Relaxed crystal structures

Ca7Ir16VO48 (P1), relaxed in r2SCAN:
{"group": "P1", "cell": {"a": 10.451, "b": 10.899, "c": 10.303, "alpha": 103.64, "beta": 60.51, "gamma": 118.66}, "sites": [["V", "1a", 0.0183, 0.0001, 0.9944], ["Ca", "1a", 0.0006, 0, 0.4995], ["Ca", "1a", 0.7491, 0.501, 0.5], ["Ca", "1a", 0.7466, 0.4947, -0.0009], ["Ca", "1a", 0.4994, 0, 0.0008], ["Ca", "1a", 0.5, 0.0002, 0.4992], ["Ca", "1a", 0.2507, 0.5001, 0.5004], ["Ca", "1a", 0.2513, 0.505, 0.0001], ["Ir", "1a", 0.7872, 0.2455, 0.6686], ["Ir", "1a", 0.0437, 0.7596, 0.6701], ["Ir", "1a", 0.2123, 0.7538, 0.3308], ["Ir", "1a", 0.9575, 0.2429, 0.3298], ["Ir", "1a", 0.5485, 0.7568, 0.1641], ["Ir", "1a", 0.7904, 0.2428, 0.1662], ["Ir", "1a", 0.9571, 0.2403, 0.8345], ["Ir", "1a", 0.7162, 0.7577, 0.8334], ["Ir", "1a", 0.2825, 0.2406, 0.6724], ["Ir", "1a", 0.5414, 0.7555, 0.6673], ["Ir", "1a", 0.7167, 0.7603, 0.3291], ["Ir", "1a", 0.4578, 0.2458, 0.3333], ["Ir", "1a", 0.0413, 0.7588, 0.1651], ["Ir", "1a", 0.2833, 0.2422, 0.1661], ["Ir", "1a", 0.4524, 0.2435, 0.835], ["Ir", "1a", 0.2074, 0.7575, 0.8337], ["O", "1a", 0.0062, 0.6502, 0.505], ["O", "1a", 0.7503, 0.1393, 0.5018], ["O", "1a", 0.2494, 0.8613, 0.497], ["O", "1a", 0.9946, 0.3528, 0.496], ["O", "1a", 0.0636, 0.1226, 0.8331], ["O", "1a", 0.0672, 0.1352, 0.3173], ["O", "1a", 0.9411, 0.8777, 0.1592], ["O", "1a", 0.9326, 0.8657, 0.6826], ["O", "1a", 0.8867, 0.1366, 0.6842], ["O", "1a", 0.3877, 0.1396, 0.1831], ["O", "1a", 0.1133, 0.8631, 0.3141], ["O", "1a", 0.6111, 0.8609, 0.8178], ["O", "1a", 0.7495, 0.1374, 0.0018], ["O", "1a", 0.5085, 0.6482, 0.0002], ["O", "1a", 0.9972, 0.349, 0.0004], ["O", "1a", 0.7669, 0.8724, -0.0024], ["O", "1a", 0.8227, 0.6478, 0.3141], ["O", "1a", 0.822, 0.649, 0.8234], ["O", "1a", 0.6735, 0.3561, 0.6912], ["O", "1a", 0.6808, 0.3555, 0.1852], ["O", "1a", 0.6487, 0.6511, 0.1762], ["O", "1a", 0.1391, 0.6482, 0.6836], ["O", "1a", 0.8643, 0.3528, 0.8153], ["O", "1a", 0.3584, 0.3516, 0.3117], ["O", "1a", 0.5119, 0.6482, 0.4966], ["O", "1a", 0.2502, 0.1367, 0.5032], ["O", "1a", 0.75, 0.8642, 0.4978], ["O", "1a", 0.4883, 0.354, 0.5032], ["O", "1a", 0.5677, 0.1372, 0.8177], ["O", "1a", 0.5691, 0.1366, 0.3148], ["O", "1a", 0.4328, 0.862, 0.1829], ["O", "1a", 0.4295, 0.8639, 0.6844], ["O", "1a", 0.3897, 0.1383, 0.6814], ["O", "1a", 0.8928, 0.1273, 0.1735], ["O", "1a", 0.6118, 0.8625, 0.3175], ["O", "1a", 0.0983, 0.8793, 0.8406], ["O", "1a", 0.213, 0.1218, 0.0007], ["O", "1a", 0.0007, 0.6497, 0.0001], ["O", "1a", 0.4893, 0.3523, -0.0003], ["O", "1a", 0.2498, 0.8616, -0.0012], ["O", "1a", 0.3257, 0.644, 0.3111], ["O", "1a", 0.3171, 0.6448, 0.8123], ["O", "1a", 0.1751, 0.3517, 0.6859], ["O", "1a", 0.1717, 0.3526, 0.1796], ["O", "1a", 0.1319, 0.645, 0.1865], ["O", "1a", 0.6413, 0.6478, 0.6861], ["O", "1a", 0.3492, 0.3505, 0.8228], ["O", "1a", 0.8577, 0.3515, 0.3168]]}

Ca7MgIr16O48 (P-1), relaxed in r2SCAN:
{"group": "P-1", "cell": {"a": 10.279, "b": 10.481, "c": 11.018, "alpha": 104.34, "beta": 103.4, "gamma": 119.36}, "sites": [["Ca", "1a", 0, 0, 0], ["Ca", "1c", 0, 0.5, 0], ["Ca", "1d", 0.5, 0, 0], ["Ca", "2i", 0.2493, 0.2489, 0.4984], ["Ca", "2i", 0.2494, 0.7497, 0.5], ["Mg", "1e", 0.5, 0.5, 0], ["Ir", "2i", 0.0442, 0.7113, 0.7526], ["Ir", "2i", 0.048, 0.2143, 0.7549], ["Ir", "2i", 0.2104, 0.0433, 0.7541], ["Ir", "2i", 0.2112, 0.5406, 0.7549], ["Ir", "2i", 0.2909, 0.9587, 0.2474], ["Ir", "2i", 0.2925, 0.4594, 0.2456], ["Ir", "2i", 0.4559, 0.2892, 0.246], ["Ir", "2i", 0.4559, 0.7862, 0.2456], ["O", "2i", 0.0083, 0.3225, 0.6449], ["O", "2i", 0.0083, 0.8232, 0.6442], ["O", "2i", 0.0676, 0.751, 0.1408], ["O", "2i", 0.0697, 0.2525, 0.1413], ["O", "2i", 0.1127, 0.111, 0.8596], ["O", "2i", 0.1131, 0.6102, 0.8592], ["O", "2i", 0.1404, 0.6395, 0.6467], ["O", "2i", 0.1426, 0.1434, 0.6468], ["O", "2i", 0.1759, 0.9926, 0.3534], ["O", "2i", 0.1795, 0.4957, 0.353], ["O", "2i", 0.2465, 0.9306, 0.8611], ["O", "2i", 0.2529, 0.5688, 0.1376], ["O", "2i", 0.2537, 0.0696, 0.1391], ["O", "2i", 0.2587, 0.4327, 0.8655], ["O", "2i", 0.3225, 0.5033, 0.6468], ["O", "2i", 0.3227, 0.0058, 0.6473], ["O", "2i", 0.3598, 0.3587, 0.3527], ["O", "2i", 0.3601, 0.8571, 0.353], ["O", "2i", 0.3878, 0.8887, 0.1412], ["O", "2i", 0.3934, 0.3951, 0.1379], ["O", "2i", 0.4316, 0.7487, 0.8597], ["O", "2i", 0.4329, 0.2573, 0.8621], ["O", "2i", 0.4932, 0.1789, 0.3557], ["O", "2i", 0.4951, 0.6782, 0.3564]]}
